Relaxed surfaces of Co3GeSi5 (P-3m1)

Miller indices refer to the conventional cell with roughly a = 3.8 Å, c = 18.6 Å. A slab's termination, or an adsorbate's site, needn't be the most stable one. Unless it was free, the lattice is the bulk crystal's, which may come from another functional.

A (0001) slab (6 Co, 2 Ge and 10 Si atoms), relaxed in RPBE:
18
Lattice="3.8396 0 0 -1.9198 3.3252 0 0 0 31.3367" pbc="T T F"
Ge 1.92 1.108 7.045
Co 0 2.217 7.903
Si 0 0 8.704
Si 0 2.217 10.221
Co 0 0 11.028
Si 1.92 1.108 11.787
Si 0 0 13.353
Co 1.92 1.108 14.128
Si 0 2.217 14.875
Si 1.92 1.108 16.461
Co 0 2.217 17.208
Si 0 0 17.983
Si 0 2.217 19.55
Co 0 0 20.308
Si 1.92 1.108 21.115
Si 0 0 22.633
Co 1.92 1.108 23.434
Ge 0 2.217 24.291

A (0001) slab with H added as an adsorbate (18 Co, 6 Ge, 1 H and 30 Si atoms), relaxed in RPBE with the first 27 atoms held:
55
Lattice="0 6.6504 0 -5.7594 3.3252 0 0 0 31.3367" pbc="T T F"
Ge -1.92 1.108 5.795
Ge -3.84 4.434 5.795
Ge 0 4.434 5.795
Co -3.84 2.217 6.653
Co 0 2.217 6.653
Co -1.92 5.542 6.653
Si 0 0 7.454
Si -1.92 3.325 7.454
Si -3.84 6.65 7.454
Si -3.84 2.217 8.971
Si 0 2.217 8.971
Si -1.92 5.542 8.971
Co 0 0 9.778
Co -1.92 3.325 9.778
Co -3.84 6.65 9.778
Si -1.92 1.108 10.537
Si -3.84 4.434 10.537
Si 0 4.434 10.537
Si 0 0 12.103
Si -1.92 3.325 12.103
Si -3.84 6.65 12.103
Co -1.92 1.108 12.878
Co -3.84 4.434 12.878
Co 0 4.434 12.878
Si -3.84 2.217 13.625
Si 0 2.217 13.625
Si -1.92 5.542 13.625
Si -1.913 1.105 15.222
Si -3.832 4.429 15.224
Si -5.753 7.754 15.222
Co -5.752 5.538 15.952
Co -1.911 5.539 15.954
Co -3.833 8.861 15.954
Si -5.75 3.322 16.729
Si -1.912 3.321 16.726
Si -3.832 6.644 16.729
Si -5.751 5.537 18.296
Si -1.903 5.539 18.301
Si -3.828 8.854 18.301
Co -5.741 3.322 19.056
Co -1.912 3.321 19.051
Co -3.828 6.636 19.056
Si -1.907 1.101 19.847
Si -5.746 7.752 19.847
Si -3.829 4.427 19.854
Si -1.935 3.334 21.349
Si -5.729 3.32 21.361
Si -3.82 6.627 21.361
Co -1.888 1.097 22.188
Co -5.734 7.737 22.188
Co -3.829 4.428 22.271
Ge -0.048 2.245 23.028
Ge -1.865 5.541 22.959
Ge -3.812 8.82 22.959
H -4.305 4.702 23.749

A (0001) slab with H added as an adsorbate (18 Co, 6 Ge, 1 H and 30 Si atoms), relaxed in RPBE with the first 27 atoms held:
55
Lattice="0 6.6504 0 -5.7594 3.3252 0 0 0 31.3367" pbc="T T F"
Ge -1.92 1.108 5.795
Ge -3.84 4.434 5.795
Ge 0 4.434 5.795
Co -3.84 2.217 6.653
Co 0 2.217 6.653
Co -1.92 5.542 6.653
Si 0 0 7.454
Si -1.92 3.325 7.454
Si -3.84 6.65 7.454
Si -3.84 2.217 8.971
Si 0 2.217 8.971
Si -1.92 5.542 8.971
Co 0 0 9.778
Co -1.92 3.325 9.778
Co -3.84 6.65 9.778
Si -1.92 1.108 10.537
Si -3.84 4.434 10.537
Si 0 4.434 10.537
Si 0 0 12.103
Si -1.92 3.325 12.103
Si -3.84 6.65 12.103
Co -1.92 1.108 12.878
Co -3.84 4.434 12.878
Co 0 4.434 12.878
Si -3.84 2.217 13.625
Si 0 2.217 13.625
Si -1.92 5.542 13.625
Si -3.838 4.433 15.213
Si 0 4.435 15.213
Si -1.921 7.758 15.213
Co 0 2.217 15.949
Co -3.84 2.217 15.97
Co -1.92 5.542 15.97
Si 0 0.007 16.711
Si -1.914 3.322 16.711
Si -3.845 6.647 16.711
Si -3.84 2.217 18.311
Si 0 2.217 18.281
Si -1.92 5.542 18.311
Co 0 0.007 19.048
Co -1.914 3.322 19.048
Co -3.846 6.647 19.048
Si -1.92 1.108 19.793
Si -3.84 4.434 19.793
Si 0 4.433 19.793
Si -1.922 3.327 21.379
Si 0 6.648 21.379
Si -3.837 6.652 21.379
Co -1.908 1.115 22.096
Co -3.851 4.44 22.096
Co 0 4.42 22.096
Ge -3.84 2.217 22.932
Ge -1.92 5.542 22.932
Ge 0 2.217 23.027
H 0 2.217 24.597

A (0001) slab with S added as an adsorbate (18 Co, 6 Ge, 1 S and 30 Si atoms), relaxed in RPBE with the first 27 atoms held:
55
Lattice="0 6.6504 0 -5.7594 3.3252 0 0 0 31.3367" pbc="T T F"
Ge -1.92 1.108 5.795
Ge -3.84 4.434 5.795
Ge 0 4.434 5.795
Co -3.84 2.217 6.653
Co 0 2.217 6.653
Co -1.92 5.542 6.653
Si 0 0 7.454
Si -1.92 3.325 7.454
Si -3.84 6.65 7.454
Si -3.84 2.217 8.971
Si 0 2.217 8.971
Si -1.92 5.542 8.971
Co 0 0 9.778
Co -1.92 3.325 9.778
Co -3.84 6.65 9.778
Si -1.92 1.108 10.537
Si -3.84 4.434 10.537
Si 0 4.434 10.537
Si 0 0 12.103
Si -1.92 3.325 12.103
Si -3.84 6.65 12.103
Co -1.92 1.108 12.878
Co -3.84 4.434 12.878
Co 0 4.434 12.878
Si -3.84 2.217 13.625
Si 0 2.217 13.625
Si -1.92 5.542 13.625
Si -1.92 1.108 15.217
Si -3.84 4.434 15.217
Si 0 4.434 15.216
Co 0 2.223 15.956
Co -1.914 5.539 15.956
Co -3.845 8.864 15.956
Si 0 0.006 16.725
Si -1.925 3.322 16.725
Si -3.834 6.647 16.725
Si 0 2.227 18.297
Si -1.911 5.537 18.297
Si -3.849 8.862 18.297
Co 0 0.028 19.05
Co -1.944 3.311 19.05
Co -3.816 6.637 19.05
Si 0 4.434 19.809
Si -1.92 1.108 19.891
Si -3.84 4.434 19.891
Si -1.898 3.338 21.364
Si 0 6.626 21.364
Si -3.861 6.663 21.364
Co 0 4.434 22.092
Co -1.92 1.108 22.234
Co -3.84 4.434 22.234
Ge -3.799 2.24 23.165
Ge 0 2.17 23.165
Ge -1.96 5.565 23.165
S 0 4.434 24.394
